Relaxed structures from a DFT study of Ni(CH2CHCH2)(CH2CHCH) adsorbed on Ni/Si-terminated NiSi(111)

They can include metastable forms and reference structures, such as a clean host or a free molecule. Learned potentials proposed many of the starting structures, and made any amorphous part.

A slab (C6H9Ni43Si48), relaxed in rev-vdW-DF2 with the first 51 atoms held:
106
Lattice="12.2077 0 0 -3.6401 9.4845 0 0 0 25" pbc="T T F"
Si 10.925 0.632 6
Si 5.643 3.794 6
Si 0.36 6.955 6
Ni 10.224 2.833 6.214
Ni 4.942 5.995 6.214
Ni -0.341 9.156 6.214
Si 5.426 0.475 6.349
Si 0.144 3.637 6.349
Si 7.069 6.798 6.349
Si 1.746 1.488 6.425
Si 8.671 4.65 6.425
Si 3.389 7.811 6.425
Ni 3.874 2.291 6.56
Ni -1.409 5.453 6.56
Ni 5.516 8.614 6.56
Si 8.455 1.331 6.774
Si 3.172 4.492 6.774
Si -2.11 7.654 6.774
Ni 6.365 2.25 7.511
Ni 1.083 5.412 7.511
Ni 8.008 8.573 7.511
Ni -0.119 1.743 7.78
Ni 6.806 4.905 7.78
Ni 1.523 8.066 7.78
Si 9.998 2.662 8.517
Si 4.716 5.824 8.517
Si -0.567 8.985 8.517
Ni 2.372 1.702 8.731
Ni 9.297 4.863 8.731
Ni 4.015 8.025 8.731
Si 6.102 0.357 8.942
Si 4.499 2.505 8.866
Si 0.82 3.518 8.942
Si -0.783 5.667 8.866
Si 7.745 6.68 8.942
Si 6.142 8.828 8.866
Ni 8.229 1.16 9.077
Ni 2.947 4.321 9.077
Ni -2.336 7.483 9.077
Si 0.603 0.2 9.291
Si 7.528 3.361 9.291
Si 2.246 6.522 9.291
Ni 10.721 1.119 10.028
Ni 5.438 4.28 10.028
Ni 0.156 7.441 10.028
Ni 4.236 0.612 10.296
Ni -1.046 3.773 10.296
Ni 5.879 6.934 10.296
Si 2.147 1.531 11.033
Si 9.072 4.692 11.033
Si 3.789 7.854 11.033
Ni 8.38 6.883 11.214
Ni 6.696 0.558 11.266
Ni 1.418 3.72 11.269
Si 8.85 1.327 11.422
Si 5.171 2.389 11.436
Si 3.559 4.532 11.395
Si -1.691 7.671 11.426
Si -0.105 5.535 11.531
Si 6.804 8.683 11.502
Ni 0.38 0.004 11.579
Ni 7.312 3.17 11.581
Ni 2.007 6.343 11.633
Si -0.341 2.206 11.742
Si 6.631 5.395 11.781
Si 1.301 8.55 11.773
Ni 4.513 6.302 12.52
Ni 9.743 3.119 12.575
Ni -0.814 9.476 12.61
Ni 3.283 2.633 12.778
Ni -1.981 5.768 12.861
Ni 4.895 8.926 12.867
Si 1.201 3.279 13.627
Si 8.199 6.613 13.617
Si 6.488 0.32 13.668
Ni 5.715 2.537 13.653
Ni 7.344 8.826 13.73
Si 0.903 0.037 13.948
Ni -0.551 1.806 13.904
Ni 0.482 5.67 13.94
Si 2.673 6.521 13.932
Si 9.45 1.208 14.022
Si 7.841 3.196 13.958
Si 4.289 4.391 13.98
Ni 6.459 5.032 13.973
Si -1.069 7.551 13.999
Ni 1.123 8.241 13.952
Si -1.187 4.058 14.242
Si 4.08 1.052 14.293
Si 5.821 7.217 14.277
Ni 2.389 4.491 15.131
C 0.625 5.563 15.93
C 3.525 1.327 16.144
C -1.417 4.114 16.137
H 9.821 4.622 16.323
H 2.979 0.41 16.421
C 2.713 2.526 16.507
H 1.266 6.285 16.456
H 1.636 2.366 16.624
H 10.702 3.117 16.604
H 4.479 1.335 16.698
C -0.301 4.927 16.695
C 3.254 3.737 16.899
H 4.339 3.849 16.965
H 2.662 4.437 17.494
H -0.283 5.075 17.786

A slab (C6H9Ni43Si48), relaxed in rev-vdW-DF2 with the first 51 atoms held:
106
Lattice="12.2077 0 0 -3.6401 9.4845 0 0 0 25" pbc="T T F"
Si 10.925 0.632 6
Si 5.643 3.794 6
Si 0.36 6.955 6
Ni 10.224 2.833 6.214
Ni 4.942 5.995 6.214
Ni -0.341 9.156 6.214
Si 5.426 0.475 6.349
Si 0.144 3.637 6.349
Si 7.069 6.798 6.349
Si 1.746 1.488 6.425
Si 8.671 4.65 6.425
Si 3.389 7.811 6.425
Ni 3.874 2.291 6.56
Ni -1.409 5.453 6.56
Ni 5.516 8.614 6.56
Si 8.455 1.331 6.774
Si 3.172 4.492 6.774
Si -2.11 7.654 6.774
Ni 6.365 2.25 7.511
Ni 1.083 5.412 7.511
Ni 8.008 8.573 7.511
Ni -0.119 1.743 7.78
Ni 6.806 4.905 7.78
Ni 1.523 8.066 7.78
Si 9.998 2.662 8.517
Si 4.716 5.824 8.517
Si -0.567 8.985 8.517
Ni 2.372 1.702 8.731
Ni 9.297 4.863 8.731
Ni 4.015 8.025 8.731
Si 6.102 0.357 8.942
Si 4.499 2.505 8.866
Si 0.82 3.518 8.942
Si -0.783 5.667 8.866
Si 7.745 6.68 8.942
Si 6.142 8.828 8.866
Ni 8.229 1.16 9.077
Ni 2.947 4.321 9.077
Ni -2.336 7.483 9.077
Si 0.603 0.2 9.291
Si 7.528 3.361 9.291
Si 2.246 6.522 9.291
Ni 10.721 1.119 10.028
Ni 5.438 4.28 10.028
Ni 0.156 7.441 10.028
Ni 4.236 0.612 10.296
Ni -1.046 3.773 10.296
Ni 5.879 6.934 10.296
Si 2.147 1.531 11.033
Si 9.072 4.692 11.033
Si 3.789 7.854 11.033
Ni 8.369 6.877 11.228
Ni 6.71 0.563 11.268
Ni 1.432 3.735 11.253
Si 8.847 1.346 11.415
Si 3.574 4.509 11.419
Si -1.698 7.68 11.428
Si 5.165 2.382 11.458
Si -0.116 5.546 11.473
Si 6.812 8.693 11.466
Ni 0.395 0.008 11.58
Ni 7.314 3.17 11.553
Ni 2.019 6.338 11.593
Si -0.29 2.223 11.742
Si 1.314 8.542 11.748
Si 6.594 5.386 11.791
Ni 9.764 3.111 12.617
Ni 4.478 6.302 12.552
Ni -0.799 9.463 12.62
Ni -2.003 5.773 12.83
Ni 3.281 2.617 12.863
Ni 4.935 8.943 12.862
Si 6.525 0.245 13.648
Ni 5.752 2.558 13.638
Si 8.189 6.601 13.619
Si 1.237 3.429 13.66
Ni 0.43 5.646 13.713
Ni 7.382 8.829 13.674
Ni -0.455 1.822 13.893
Si 7.842 3.387 13.858
Ni 1.148 8.135 13.905
Si 0.939 0.002 13.977
Si 4.21 4.385 14.023
Ni 6.375 5.095 13.992
Si 2.571 6.336 13.954
Si -1.054 7.521 14.007
Si 9.541 1.208 14.079
Si 5.827 7.283 14.248
Si 4.225 0.949 14.26
Si -1.164 4.09 14.281
Ni 7.584 1.57 15.226
H 9.312 4.47 15.953
C 9.47 1.539 16.058
C 10.297 3.985 16.085
C 4.342 1.074 16.192
H 4.026 2.093 16.47
H 3.643 0.347 16.638
H 9.603 0.595 16.609
C 10.185 2.595 16.583
C 5.731 0.786 16.665
H 2.35 9.208 16.736
H -1.307 4.609 16.76
C 6.629 1.702 17.16
H 6.355 2.758 17.242
H 10.814 2.368 17.455
H 7.465 1.365 17.773

A slab (C6H9Ni43Si48), relaxed in rev-vdW-DF2 with the first 51 atoms held:
106
Lattice="12.2077 0 0 -3.6401 9.4845 0 0 0 25" pbc="T T F"
Si 10.925 0.632 6
Si 5.643 3.794 6
Si 0.36 6.955 6
Ni 10.224 2.833 6.214
Ni 4.942 5.995 6.214
Ni -0.341 9.156 6.214
Si 5.426 0.475 6.349
Si 0.144 3.637 6.349
Si 7.069 6.798 6.349
Si 1.746 1.488 6.425
Si 8.671 4.65 6.425
Si 3.389 7.811 6.425
Ni 3.874 2.291 6.56
Ni -1.409 5.453 6.56
Ni 5.516 8.614 6.56
Si 8.455 1.331 6.774
Si 3.172 4.492 6.774
Si -2.11 7.654 6.774
Ni 6.365 2.25 7.511
Ni 1.083 5.412 7.511
Ni 8.008 8.573 7.511
Ni -0.119 1.743 7.78
Ni 6.806 4.905 7.78
Ni 1.523 8.066 7.78
Si 9.998 2.662 8.517
Si 4.716 5.824 8.517
Si -0.567 8.985 8.517
Ni 2.372 1.702 8.731
Ni 9.297 4.863 8.731
Ni 4.015 8.025 8.731
Si 6.102 0.357 8.942
Si 4.499 2.505 8.866
Si 0.82 3.518 8.942
Si -0.783 5.667 8.866
Si 7.745 6.68 8.942
Si 6.142 8.828 8.866
Ni 8.229 1.16 9.077
Ni 2.947 4.321 9.077
Ni -2.336 7.483 9.077
Si 0.603 0.2 9.291
Si 7.528 3.361 9.291
Si 2.246 6.522 9.291
Ni 10.721 1.119 10.028
Ni 5.438 4.28 10.028
Ni 0.156 7.441 10.028
Ni 4.236 0.612 10.296
Ni -1.046 3.773 10.296
Ni 5.879 6.934 10.296
Si 2.147 1.531 11.033
Si 9.072 4.692 11.033
Si 3.789 7.854 11.033
Ni 6.731 0.565 11.209
Ni 8.376 6.88 11.216
Ni 1.432 3.731 11.267
Si 8.868 1.355 11.425
Si 3.562 4.523 11.414
Si -1.702 7.673 11.406
Si 5.176 2.375 11.458
Si -0.08 5.544 11.474
Si 6.818 8.696 11.48
Ni 0.383 0.013 11.571
Ni 7.323 3.176 11.575
Ni 2.049 6.366 11.595
Si -0.332 2.214 11.74
Si 6.614 5.392 11.787
Si 1.323 8.569 11.768
Ni -0.816 9.466 12.538
Ni 9.758 3.148 12.613
Ni 4.431 6.261 12.657
Ni 3.306 2.617 12.845
Ni -1.966 5.775 12.838
Ni 4.92 8.921 12.829
Si 6.555 0.306 13.598
Si 1.22 3.351 13.605
Si 8.235 6.621 13.617
Ni 5.746 2.535 13.66
Ni 0.488 5.735 13.697
Ni 7.389 8.855 13.701
Si 0.95 0.079 13.931
Ni -0.532 1.829 13.895
Ni 1.086 8.262 13.93
Si 9.475 1.211 14
Si 7.86 3.208 13.972
Ni 6.463 5.04 13.97
Si -1.068 7.548 14.014
Si 4.246 4.337 14.135
Si 2.603 6.534 14.149
Si 4.203 0.96 14.221
Si 5.892 7.251 14.193
Si -1.07 4.121 14.253
Ni 2.014 4.47 15.343
H 4.276 7.419 15.833
C 3.283 6.893 15.95
C 3.986 4.472 15.993
C -1.108 4.163 16.18
H -1.732 5.024 16.469
H 2.612 7.573 16.495
H 0.911 2.261 16.568
H 10.618 3.246 16.556
H 4.242 3.596 16.602
C 3.444 5.584 16.625
C 0.287 4.314 16.722
C 1.184 3.272 16.888
H 0.503 5.273 17.208
H 1.998 3.341 17.61
H 3.263 5.541 17.708

A slab (C6H9Ni43Si48), relaxed in rev-vdW-DF2 with the first 51 atoms held:
106
Lattice="12.2077 0 0 -3.6401 9.4845 0 0 0 25" pbc="T T F"
Si 10.925 0.632 6
Si 5.643 3.794 6
Si 0.36 6.955 6
Ni 10.224 2.833 6.214
Ni 4.942 5.995 6.214
Ni -0.341 9.156 6.214
Si 5.426 0.475 6.349
Si 0.144 3.637 6.349
Si 7.069 6.798 6.349
Si 1.746 1.488 6.425
Si 8.671 4.65 6.425
Si 3.389 7.811 6.425
Ni 3.874 2.291 6.56
Ni -1.409 5.453 6.56
Ni 5.516 8.614 6.56
Si 8.455 1.331 6.774
Si 3.172 4.492 6.774
Si -2.11 7.654 6.774
Ni 6.365 2.25 7.511
Ni 1.083 5.412 7.511
Ni 8.008 8.573 7.511
Ni -0.119 1.743 7.78
Ni 6.806 4.905 7.78
Ni 1.523 8.066 7.78
Si 9.998 2.662 8.517
Si 4.716 5.824 8.517
Si -0.567 8.985 8.517
Ni 2.372 1.702 8.731
Ni 9.297 4.863 8.731
Ni 4.015 8.025 8.731
Si 6.102 0.357 8.942
Si 4.499 2.505 8.866
Si 0.82 3.518 8.942
Si -0.783 5.667 8.866
Si 7.745 6.68 8.942
Si 6.142 8.828 8.866
Ni 8.229 1.16 9.077
Ni 2.947 4.321 9.077
Ni -2.336 7.483 9.077
Si 0.603 0.2 9.291
Si 7.528 3.361 9.291
Si 2.246 6.522 9.291
Ni 10.721 1.119 10.028
Ni 5.438 4.28 10.028
Ni 0.156 7.441 10.028
Ni 4.236 0.612 10.296
Ni -1.046 3.773 10.296
Ni 5.879 6.934 10.296
Si 2.147 1.531 11.033
Si 9.072 4.692 11.033
Si 3.789 7.854 11.033
Ni 8.37 6.892 11.245
Ni 6.709 0.568 11.259
Ni 1.44 3.723 11.253
Si 8.862 1.345 11.43
Si 3.584 4.503 11.424
Si -0.113 5.553 11.43
Si -1.711 7.7 11.401
Si 5.172 2.383 11.477
Si 6.824 8.696 11.486
Ni 0.4 0.039 11.608
Ni 7.32 3.172 11.59
Ni 2.038 6.33 11.557
Si -0.327 2.233 11.731
Si 6.617 5.391 11.798
Si 1.325 8.542 11.762
Ni 4.501 6.298 12.545
Ni 9.755 3.135 12.607
Ni -0.838 9.453 12.67
Ni -1.988 5.754 12.827
Ni 3.269 2.602 12.872
Ni 4.928 8.925 12.854
Si 1.268 3.54 13.631
Ni 0.477 5.697 13.62
Si 8.228 6.622 13.644
Si 6.527 0.288 13.653
Ni 5.738 2.523 13.685
Ni 7.413 8.834 13.702
Ni -0.563 1.837 13.85
Si 2.602 6.354 13.918
Si -0.999 7.473 13.91
Ni 1.173 8.159 13.93
Si 9.49 1.197 14.032
Si 7.859 3.251 13.952
Si 4.236 4.38 14.014
Ni 6.426 5.042 13.995
Si 0.977 0.1 14.164
Si 5.871 7.249 14.238
Si 4.16 0.959 14.301
Si -1.066 4.098 14.25
Ni 1.408 2.197 15.39
C 1.34 0.211 16.002
C 3.838 0.926 16.188
C -1.073 4.016 16.183
H 1.643 4.764 16.318
H 10.206 3.52 16.505
H -1.094 5.059 16.544
H 0.45 0.008 16.614
H 4.441 0.094 16.609
H 4.291 1.847 16.598
C 2.414 0.792 16.664
C 0.128 3.283 16.729
C 1.431 3.781 16.747
H -0.106 2.426 17.372
H 2.148 3.421 17.489
H 2.295 0.944 17.747

A slab (C6H9Ni43Si48), relaxed in rev-vdW-DF2 with the first 51 atoms held:
106
Lattice="12.2077 0 0 -3.6401 9.4845 0 0 0 25" pbc="T T F"
Si 10.925 0.632 6
Si 5.643 3.794 6
Si 0.36 6.955 6
Ni 10.224 2.833 6.214
Ni 4.942 5.995 6.214
Ni -0.341 9.156 6.214
Si 5.426 0.475 6.349
Si 0.144 3.637 6.349
Si 7.069 6.798 6.349
Si 1.746 1.488 6.425
Si 8.671 4.65 6.425
Si 3.389 7.811 6.425
Ni 3.874 2.291 6.56
Ni -1.409 5.453 6.56
Ni 5.516 8.614 6.56
Si 8.455 1.331 6.774
Si 3.172 4.492 6.774
Si -2.11 7.654 6.774
Ni 6.365 2.25 7.511
Ni 1.083 5.412 7.511
Ni 8.008 8.573 7.511
Ni -0.119 1.743 7.78
Ni 6.806 4.905 7.78
Ni 1.523 8.066 7.78
Si 9.998 2.662 8.517
Si 4.716 5.824 8.517
Si -0.567 8.985 8.517
Ni 2.372 1.702 8.731
Ni 9.297 4.863 8.731
Ni 4.015 8.025 8.731
Si 6.102 0.357 8.942
Si 4.499 2.505 8.866
Si 0.82 3.518 8.942
Si -0.783 5.667 8.866
Si 7.745 6.68 8.942
Si 6.142 8.828 8.866
Ni 8.229 1.16 9.077
Ni 2.947 4.321 9.077
Ni -2.336 7.483 9.077
Si 0.603 0.2 9.291
Si 7.528 3.361 9.291
Si 2.246 6.522 9.291
Ni 10.721 1.119 10.028
Ni 5.438 4.28 10.028
Ni 0.156 7.441 10.028
Ni 4.236 0.612 10.296
Ni -1.046 3.773 10.296
Ni 5.879 6.934 10.296
Si 2.147 1.531 11.033
Si 9.072 4.692 11.033
Si 3.789 7.854 11.033
Ni 6.711 0.57 11.271
Ni 1.431 3.735 11.262
Ni 8.353 6.875 11.269
Si 8.85 1.35 11.412
Si 3.583 4.505 11.441
Si -1.703 7.659 11.421
Si 6.83 8.703 11.427
Si 5.165 2.367 11.521
Si -0.12 5.54 11.488
Ni 0.398 0.002 11.57
Ni 7.302 3.165 11.558
Ni 2.023 6.333 11.6
Si -0.298 2.223 11.753
Si 6.583 5.376 11.772
Si 1.331 8.546 11.783
Ni -0.778 9.456 12.534
Ni 9.756 3.131 12.583
Ni 4.46 6.302 12.61
Ni 4.946 8.907 12.763
Ni 3.273 2.61 12.886
Ni -2.022 5.777 12.858
Si 8.125 6.572 13.649
Ni 7.403 8.813 13.627
Si 1.214 3.439 13.668
Ni 0.397 5.656 13.73
Si 6.664 0.329 13.763
Ni 5.75 2.551 13.766
Si 0.955 0.005 13.928
Ni -0.474 1.815 13.913
Si 7.866 3.409 13.863
Ni 6.347 5.086 13.949
Si 9.566 1.13 13.966
Si 2.537 6.338 13.968
Si -1.052 7.552 14.028
Ni 1.161 8.186 13.973
Si 4.187 4.393 14.053
Si 4.233 0.897 14.204
Si -1.204 4.061 14.288
Si 5.739 7.348 14.315
Ni 7.863 1.63 15.356
H 3.079 8.695 15.862
C 10.408 3.919 16.139
C 5.707 7.739 16.128
H 8.26 4.349 16.311
C 8.996 3.547 16.433
C 3.761 9.351 16.422
H -1.624 4.934 16.54
H -1.098 3.233 16.639
H 6.575 7.32 16.653
C 4.97 8.657 16.826
C 8.604 2.419 17.146
H 6.847 0.315 17.258
H 9.364 1.746 17.549
H 7.644 2.434 17.669
H 5.353 8.919 17.823
